Relaxed structures: amorphous Zr57Mg29La14 oxide

A learned potential made each cell by melting and quenching, and DFT then relaxed it at 0 K.

A cell of the glass, with its volume free (La6Mg11O64Zr22), relaxed in r2SCAN+rVV10:
103
Lattice="11.0259 0 0 0 11.0259 0 0 0 11.0259" pbc="T T T"
Zr 10.297 8.577 0.003
O 7.862 10.365 0.032
Mg 6.116 2.939 0.146
O 10.002 5.015 0.107
O 5.506 0.978 0.288
O 7.352 4.656 0.477
La 0.446 1.08 0.728
O 4.609 4.128 0.742
O 2.068 4.893 0.912
O 0.663 7.411 0.893
O 8.806 7.443 1.002
Mg 4.047 8.893 1.202
La 5.544 6.251 1.309
O 2.796 1.888 1.378
Zr 8.873 3.269 1.488
Zr 6.71 0.014 1.597
O 0.026 3.245 1.597
O 2.616 10.275 1.574
O 10.751 9.841 1.722
Zr 0.344 5.331 1.82
O 5.906 9.096 1.758
O 7.149 2.211 1.86
Zr 3.241 3.852 2.315
Zr 1.336 8.578 2.459
O 9.623 1.521 2.614
O 9.321 4.925 2.664
O 3.202 7.872 2.737
O 5.115 0.172 3.07
Zr 8.748 6.918 3.071
Zr 3.142 0.719 3.218
O 4.282 5.372 3.163
O 0.058 6.922 3.226
O 1.485 4.342 3.446
O 6.777 6.783 3.367
Zr 9.758 10.641 3.398
O 7.69 10.75 3.401
O 1.077 0.894 3.489
Mg 0.19 2.661 3.494
O 3.89 2.516 3.809
Mg 5.931 9.467 3.82
O 9.182 8.728 4.069
O 0.742 9.267 4.236
Zr 3.722 6.838 4.478
La 6.269 1.676 4.674
O 9.044 6.506 5.024
O 4.746 8.43 5.025
O 3.075 10.792 5.01
Mg 6.809 6.174 5.232
O 1.899 6.842 5.244
Zr 10.832 7.637 5.243
O 10.069 0.011 5.308
Mg 1.143 10.867 5.258
O 10.893 3.006 5.378
O 6.075 10.542 5.683
La 1.31 4.663 5.998
O 4.904 5.843 5.974
O 7.532 4.613 6.148
O 8.065 1.768 6.22
Zr 10.011 1.647 6.512
Zr 4.156 9.872 6.486
La 8.068 9.72 6.602
O 10.788 6.155 6.742
O 5.742 2.523 6.859
Mg 4.669 4.096 6.884
Mg 8.835 5.943 6.887
O 7.26 7.337 6.895
O 10.678 8.789 6.989
O 0.99 0.766 7.07
O 2.86 3.534 7.353
O 2.407 9.341 7.513
O 4.023 0.534 7.571
Zr 7.48 3.4 7.679
O 9.579 0.03 7.938
Zr 5.639 6.695 7.982
O 9.566 2.759 8.14
O 4.979 8.695 8.118
Zr 2.492 1.706 8.206
Zr 0.506 10.104 8.343
Mg 5.616 1.229 8.428
O 3.544 6.541 8.425
Mg 0.158 7.012 8.438
O 5.741 4.722 8.472
O 6.983 10.667 8.561
O 8.687 5.029 8.694
O 0.843 5.231 8.947
Zr 3.185 8.327 9.307
O 7.081 2.197 9.417
O 9.551 7.548 9.454
O 1.05 8.438 9.533
Zr 8.529 0.625 9.609
O 3.966 2.161 9.605
Zr 10.579 3.851 9.559
O 1.998 0.169 9.657
O 1.179 2.668 9.65
Mg 6.237 9.291 9.821
La 3.065 4.665 9.855
O 6.585 7.214 9.877
O 10.429 10.484 10.162
Zr 8.297 6.131 10.359
O 4.328 9.772 10.406
O 9.47 2.176 10.786
Zr 3.601 0.615 10.936
O 3.801 7.281 11.01

A cell of the glass, with its volume free (La4Mg11O61Zr22), relaxed in r2SCAN+rVV10:
98
Lattice="10.7534 0 0 0 10.7534 0 0 0 10.7534" pbc="T T T"
Mg 9.468 8.619 0.066
Mg 8.711 2.544 0.204
O 5.099 9.088 0.275
O 4.926 1.407 0.567
Mg 3.26 2.711 0.628
Mg 6.447 10.522 0.604
O 6.917 3.228 0.874
O 1.325 3.255 0.977
Mg 6.059 5.051 0.959
Mg 2.437 6.26 0.982
O 7.753 8.978 0.96
O 2.686 8.369 1.116
O 1.155 0.397 1.416
Zr 10.312 5.695 1.375
O 6.22 6.987 1.394
O 9.328 1.551 1.728
O 10.041 7.807 1.718
O 8.348 5.838 1.955
Zr 4.572 8.04 2.053
Zr 5.716 2.32 2.321
O 6.514 0.348 2.447
Zr 0.403 2.102 2.407
O 3.887 6.173 2.364
O 1.153 6.24 2.554
O 3.901 3.285 2.738
Zr 7.969 7.792 2.677
O 10.114 4.101 2.836
La 1.112 8.871 2.844
O 6.161 4.632 3.002
Zr 8.39 0.627 3.258
O 4.221 0.855 3.407
O 6.142 8.564 3.446
O 7.384 2.474 3.615
Zr 8.163 4.436 3.56
O 3.518 8.778 3.696
O 8.922 9.415 3.758
O 1.53 2.875 3.948
Mg 1.144 4.868 3.914
Zr 4.471 5.093 3.986
O 10.189 1.162 4.169
Zr 5.325 10.258 4.397
O 8.182 6.451 4.451
Zr 3.36 2.201 4.673
O 7.063 0.3 5.048
O 2.573 5.804 5.124
O 4.744 3.516 5.264
O 5.068 6.436 5.368
O 1.504 8.866 5.429
O 8.442 3.927 5.513
Zr 3.319 7.745 5.518
O 0.189 4.885 5.562
Mg 6.827 7.083 5.769
Mg 8.634 10.023 5.776
O 4.401 0.869 6.006
Mg 9.231 5.682 6.039
O 4.769 9.048 6.018
La 10.617 2.496 6.088
La 6.708 2.395 6.34
O 2.231 2.367 6.401
O 7.349 8.758 6.523
O 8.84 1.242 6.879
Zr 1.206 5.741 7.062
O 10.531 7.172 7.194
O 7.847 6.172 7.319
Zr 0.902 9.069 7.383
O 9.726 9.631 7.398
O 2.545 7.44 7.462
Zr 5.835 9.623 7.704
O 1.32 0.308 7.815
Zr 3.235 1.331 7.792
Mg 8.701 7.979 7.858
O 6.503 0.76 8.092
O 10.323 4.567 8.075
O 4.712 2.755 8.17
O 2.184 4.575 8.379
La 4.483 5.264 8.603
O 3.962 10.244 8.572
Zr 8.622 0.414 8.727
O 7.455 3.368 8.695
O 5.283 7.864 8.669
Zr 8.437 5.122 8.998
O 7.467 9.318 9.061
O 10.28 1.946 9.533
O 1.51 9.136 9.473
O 2.3 2.009 9.655
Zr 0.753 3.807 9.718
Zr 5.948 2.405 9.806
O 8.777 7.118 9.768
Zr 3.438 8.528 9.789
O 6.595 5.687 9.869
Zr 0.933 0.407 10.042
O 9.922 10.244 10.033
O 3.649 6.594 10.227
Zr 6.709 7.704 10.255
O 7.542 1.075 10.353
O 4.628 3.963 10.587
O 9.535 4.302 10.641
O 0.925 5.69 10.594

A cell of the glass, with its volume free (La6Mg11O62Zr21), relaxed in r2SCAN+rVV10:
100
Lattice="10.8974 0 0 0 10.8974 0 0 0 10.8974" pbc="T T T"
O 4.692 10.642 0.041
O 10.646 1.113 0.338
O 1.891 4.923 0.412
O 4.764 2.498 0.523
O 8.387 3.932 0.486
O 10.046 6.768 0.698
La 5.995 8.757 0.667
Zr 8.532 0.335 0.842
O 1.521 8.294 0.826
O 9.97 9.522 0.976
Mg 6.511 3.134 1.33
O 1.975 2.572 1.355
O 6.248 5.146 1.425
Zr 8.242 5.744 1.362
O 1.913 10.871 1.36
Zr 3.665 1.027 1.465
O 4.232 7.324 1.534
Mg 2.957 8.71 2.131
Zr 0.454 1.542 2.247
Mg 0.134 7.78 2.195
O 7.249 10.312 2.179
Zr 2.016 4.37 2.539
O 4.002 4.694 2.504
O 7.118 7.368 2.465
O 9.305 1.209 2.663
O 4.338 10.13 2.69
O 1.165 6.137 2.853
Zr 5.361 6.341 2.915
O 6.34 2.676 3.206
O 8.783 5.37 3.224
O 3.694 1.61 3.363
O 0.341 3.281 3.454
O 10.045 7.965 3.815
O 1.071 0.629 3.937
O 2.14 8.958 3.88
Zr 6.155 9.841 3.932
Mg 8.05 2.097 4.041
Mg 8.256 7.163 4.128
Zr 4.65 3.344 4.178
O 5.213 7.943 4.285
La 9.783 10.202 4.326
O 2.607 3.829 4.492
Zr 3.018 10.721 4.5
O 5.702 5.202 4.591
La 10.629 5.615 4.645
O 7.445 0.376 4.818
O 7.691 8.799 5.006
O 4.985 10.787 5.299
Zr 1.063 2.503 5.457
Mg 2.057 8.01 5.547
O 10.155 1.524 5.694
Mg 7.307 4.712 5.846
O 2.677 1.382 5.885
O 7.625 2.804 5.85
O 8.708 6.116 5.882
Mg 5.227 6.78 5.9
O 4.93 2.809 6.093
Zr 6.34 1.32 6.402
O 0.784 4.295 6.425
O 3.354 6.876 6.537
O 2.394 9.737 6.487
O 9.896 9.759 6.601
O 0.629 7.158 6.714
Zr 7.901 9.126 6.962
O 5.991 5.448 7.124
O 6.143 8.082 7.303
O 7.732 0.154 7.556
Zr 9.778 0.905 7.639
Zr 2.023 5.617 7.574
Mg 9.828 6.165 7.648
Zr 2.707 0.611 7.782
O 0.922 1.645 7.767
Mg 5.035 3.895 7.788
Mg 0.46 9.015 7.759
O 4.758 0.193 8.016
O 8.62 7.76 8.3
La 3.969 8.561 8.292
O 6.329 2.387 8.352
O 3.202 4.274 8.451
O 8.444 5.098 8.555
Zr 6.826 6.449 8.675
O 9.524 2.448 8.887
O 0.411 5.335 8.959
O 2.068 9.97 9.058
O 10.302 10.46 9.102
O 2.59 6.853 9.249
O 3.146 1.693 9.497
Zr 7.88 3.426 9.475
O 0.115 8.135 9.493
O 6.072 4.629 9.574
O 5.243 7.297 9.73
Zr 5.244 1.279 9.754
La 1.071 3.016 9.771
Zr 9.145 8.345 10.285
O 7.764 9.836 10.396
Zr 1.025 6.59 10.533
O 7.639 7.059 10.663
Zr 0.786 10.082 10.687
La 4.253 5.313 10.784
O 7.203 1.652 10.857

A cell of the glass, with its volume free (La6Mg11O64Zr22), relaxed in r2SCAN+rVV10:
103
Lattice="10.9298 0 0 0 10.9298 0 0 0 10.9298" pbc="T T T"
Zr 6.006 5.196 0.041
Zr 5.936 9.244 0.134
O 8.31 9.303 0.143
La 2.544 10.673 0.213
O 1.262 8.231 0.274
Mg 2.84 4.365 0.375
O 0.122 10.813 0.377
O 6.016 0.329 0.513
O 8.081 5.049 0.631
O 3.989 6.102 0.554
O 9.907 7.207 0.679
O 0.926 5.366 0.82
O 6.404 2.975 1.198
O 8.832 1.167 1.402
O 3.719 1.564 1.38
Zr 8.414 3.146 1.663
O 0.509 2.106 2.052
La 7.976 7.301 2.138
Zr 0.722 7.389 2.064
O 5.881 8.511 2.135
O 6.028 5.764 2.164
Zr 10.545 0.333 2.317
Zr 5.482 1.381 2.324
O 2.673 3.939 2.32
Mg 0.707 4.136 2.438
Zr 4.404 7.009 2.352
O 2.607 8.148 2.514
O 1.715 10.835 2.538
O 9.759 4.398 2.578
O 10.52 8.927 2.828
Zr 2.455 1.996 2.984
O 4.506 10.564 3.069
O 6.905 0.519 3.598
O 0.837 6.018 3.593
O 7.852 3.081 3.731
O 4.544 2.358 3.938
Zr 2.801 9.7 3.899
O 3.971 5.929 3.982
O 8.074 5.912 4.02
O 9.835 0.404 4.228
Mg 2.398 4.821 4.253
O 7.726 8.735 4.28
Zr 5.999 9.75 4.308
O 1.281 3.183 4.354
La 5.913 4.515 4.391
O 4.436 8.476 4.564
O 2.612 0.792 4.735
Zr 9.387 4.536 4.684
Mg 9.753 9.365 4.757
Zr 8.139 1.371 5.039
O 1.927 8.515 5.335
Mg 0.806 6.856 5.457
Mg 7.701 7.169 5.504
O 9.509 2.722 5.738
O 9.842 7.631 5.688
O 5.847 6.488 5.77
O 5.302 0.006 5.967
La 0.673 1.634 6.076
Zr 4.046 1.686 6.123
O 10.705 5.158 6.142
O 2.368 5.653 6.074
Zr 3.914 6.996 6.069
O 4.834 3.648 6.335
O 0.047 10.226 6.418
O 7.032 2.119 6.535
O 8.165 5.085 6.472
O 8.071 10.695 6.499
O 2.487 3.126 7.122
O 2.622 0.407 7.162
Zr 1.83 9.576 7.259
Zr 9.664 6.697 7.452
O 3.482 8.353 7.523
Zr 1.131 4.656 7.648
Mg 6.433 5.851 7.559
O 7.688 7.337 7.563
Zr 6.469 0.449 7.747
Mg 9.524 10.104 7.659
O 0.854 6.867 7.818
O 4.455 5.908 7.986
La 8.443 3.315 8.064
O 4.818 1.745 8.205
O 10.921 2.796 8.201
Zr 4.105 3.911 8.28
O 9.617 8.413 8.716
O 10.025 5.23 8.913
O 6.65 4.604 9.073
O 1.225 9.566 9.147
O 6.551 9.816 9.08
O 9.664 0.239 9.265
O 7.259 1.598 9.302
O 2.332 4.799 9.272
Mg 7.699 8.215 9.25
La 2.79 7.241 9.524
Zr 0.007 1.72 9.988
O 1.893 1.745 10.173
Mg 5.599 2.054 10.303
O 4.542 3.737 10.337
Zr 10.447 9.069 10.438
Mg 8.071 0.325 10.618
O 6.529 7.211 10.567
O 4.069 8.982 10.652
O 9.787 3.202 10.847
Zr 10.041 5.26 10.896

A cell of the glass, with its volume free (La4Mg11O61Zr22), relaxed in r2SCAN+rVV10:
98
Lattice="10.7794 0 0 0 10.7794 0 0 0 10.7794" pbc="T T T"
O 3.529 1.199 0
O 6.561 4.675 0
O 0.353 0.022 0.094
O 0.864 2.821 0.35
O 1.488 6.794 0.428
O 8.531 9.585 0.414
O 8.95 1.734 0.516
O 6.06 1.968 0.474
Zr 2.239 10.548 0.555
O 7.414 7.286 0.738
O 9.008 4.569 0.825
Zr 3.189 7.532 1.034
Zr 7.507 3.131 1.259
Zr 5.876 6.015 1.533
Zr 4.17 2.759 1.625
La 0.982 4.828 1.606
Zr 6.985 9.3 1.611
Zr 10.583 1.611 1.742
O 3.858 6.026 2.147
O 5.622 3.997 2.205
Mg 8.764 6.811 2.18
O 5.33 8.149 2.204
O 2.45 9.169 2.152
O 1.737 0.874 2.271
O 2.793 3.658 2.86
O 4.748 1.418 2.988
O 10.008 0.175 3.09
O 10.753 3.119 3.063
O 7.221 5.927 3.088
O 10.405 6.27 3.099
O 6.929 10.679 3.15
O 7.72 2.623 3.191
O 8.087 8.422 3.233
La 4.496 9.947 3.656
Zr 1.15 10.217 3.778
Mg 3.888 5.083 3.966
Mg 1.632 2.732 4.136
Zr 8.587 10.177 4.437
Zr 6.168 1.939 4.478
La 8.956 4.286 4.481
O 10.605 8.947 4.596
O 2.404 6.32 4.738
Zr 6.753 7.355 4.697
Zr 0.542 6.936 4.863
O 2.653 9.388 4.932
O 1.386 0.985 4.964
O 4.92 3.463 5.071
O 5.149 6.191 5.158
O 5.583 8.946 5.359
O 0.005 5.126 5.468
O 7.256 0.626 5.699
O 4.53 0.885 5.659
O 7.802 6.065 5.819
O 7.342 3.187 5.943
O 8.144 8.793 5.93
O 2.114 3.27 5.987
O 9.701 0.351 6.106
O 10.128 2.891 6.429
Mg 6.182 4.861 6.35
Mg 3.514 6.477 6.45
Zr 3.907 2.663 6.7
O 10.489 7.395 6.747
Mg 10.233 9.348 6.73
Zr 3.268 10.052 6.791
Mg 6.619 9.814 6.888
Zr 0.828 1.33 6.951
Zr 8.477 1.869 7.101
Zr 0.777 4.506 7.237
Mg 8.473 7.281 7.224
O 1.267 9.99 7.286
O 4.269 4.742 7.375
O 2.834 1.121 7.604
O 1.932 6.045 7.649
O 3.693 8.148 7.573
O 4.945 10.343 8.134
O 6.7 5.272 8.301
O 6.733 8.268 8.317
O 1.324 2.9 8.393
O 10.18 1.265 8.488
O 4.993 2.594 8.593
O 7.475 0.582 8.673
O 9.566 9.256 8.67
O 8.475 3.175 8.806
La 0.632 7.417 8.93
O 10.514 4.889 8.972
O 9.008 6.817 9.073
Zr 4.934 8.463 9.138
Zr 5.002 4.666 9.259
Mg 10.415 2.965 9.544
Zr 5.654 0.887 9.602
Zr 8.353 5.015 9.558
Zr 9.294 0.065 9.806
Mg 8.034 8.236 9.819
Mg 2.476 2.623 9.863
O 3.052 8.995 10.276
O 4.686 6.722 10.369
O 3.639 3.956 10.686
O 5.762 9.812 10.667

A cell of the glass, with its volume free (La6Mg11O62Zr21), relaxed in r2SCAN+rVV10:
100
Lattice="10.9688 0 0 0 10.9688 0 0 0 10.9688" pbc="T T T"
Mg 6.253 10.268 0.221
O 10.671 4.682 0.311
O 2.41 6.901 0.491
O 4.219 10.426 0.62
O 8.771 2.059 0.675
O 5.805 3.765 0.736
La 10.15 10.953 0.673
Zr 4.188 7.987 0.843
O 8.047 6.28 0.874
O 8.033 9.92 1.241
O 3.689 2.682 1.335
O 5.18 6.233 1.302
Mg 1.109 8.247 1.328
O 6.244 0.951 1.403
La 1.379 2.923 1.626
Zr 9.661 5.457 1.974
Zr 4.321 1.023 2.223
Zr 4.801 4.357 2.428
Mg 6.783 6.953 2.385
O 2.978 8.704 2.378
O 5.719 8.688 2.46
O 10.932 9.477 2.54
O 0.206 6.821 2.643
Mg 8.855 2.199 2.741
O 2.91 4.784 2.721
O 2.381 0.793 2.813
O 10.634 1.279 2.84
O 8.506 4.089 3.007
Zr 7.153 10.257 2.99
O 0.16 4.287 3.064
O 8.596 6.635 3.37
O 5.052 2.64 3.544
O 5.956 5.555 3.79
Zr 0.86 10.875 3.795
O 5.226 10.908 3.832
O 7.686 1.075 3.867
Zr 1.509 5.505 3.987
Zr 4.162 8.998 3.989
Zr 10.188 8.001 4.068
O 8.34 9.162 4.147
O 3.287 7.085 4.637
Zr 7.993 5.149 4.756
Zr 6.149 1.741 5.119
O 0.362 9.263 5.092
O 5.773 8.394 5.155
O 2.888 10.042 5.21
O 1.735 4.121 5.39
O 0.538 6.676 5.36
O 7.07 3.469 5.525
Zr 4.972 6.29 5.604
O 0.697 0.717 5.703
O 9.146 7.29 5.79
O 9.473 4.68 6.06
Zr 7.623 8.509 6.077
O 4.274 1.689 6.227
O 6.916 6.302 6.259
La 10.882 2.835 6.377
Mg 3.252 3.403 6.372
O 4.668 4.644 6.595
O 8.835 10.176 6.587
La 2.055 7.995 6.688
Zr 2.696 0.44 6.763
Mg 10.747 10.045 6.763
O 6.725 0.955 6.93
O 4.221 7.369 7.197
Zr 10.341 6.239 7.293
O 1.976 2.282 7.405
O 10.685 8.23 7.68
La 6.875 4.418 7.868
O 7.032 8.905 8.048
O 1.463 10.201 8.033
O 4.066 10.545 8.081
Zr 8.152 0.135 8.212
Mg 5.241 1.17 8.222
O 1.309 6.349 8.303
O 9.17 1.888 8.397
O 0.017 4.018 8.504
O 8.846 6.088 8.532
Zr 5.309 7.991 8.756
O 5.568 2.856 9.203
O 6.004 6.177 9.222
Mg 1.634 2.675 9.257
Mg 0.289 9.038 9.36
O 9.465 10.051 9.513
O 6.686 0.486 9.684
O 3.147 1.5 9.801
O 3.622 8.475 9.803
Zr 9.793 3.234 9.927
Zr 2.956 10.498 9.932
O 7.877 3.941 10.048
La 8.486 7.797 10.038
Zr 1.224 5.87 10.235
O 2.35 4.166 10.347
Mg 4.048 3.195 10.422
O 0.314 1.982 10.606
O 10.81 7.522 10.681
O 6.058 8.416 10.684
Zr 6.874 2.254 10.842
Mg 6.541 5.403 10.94
O 1.257 9.897 10.881
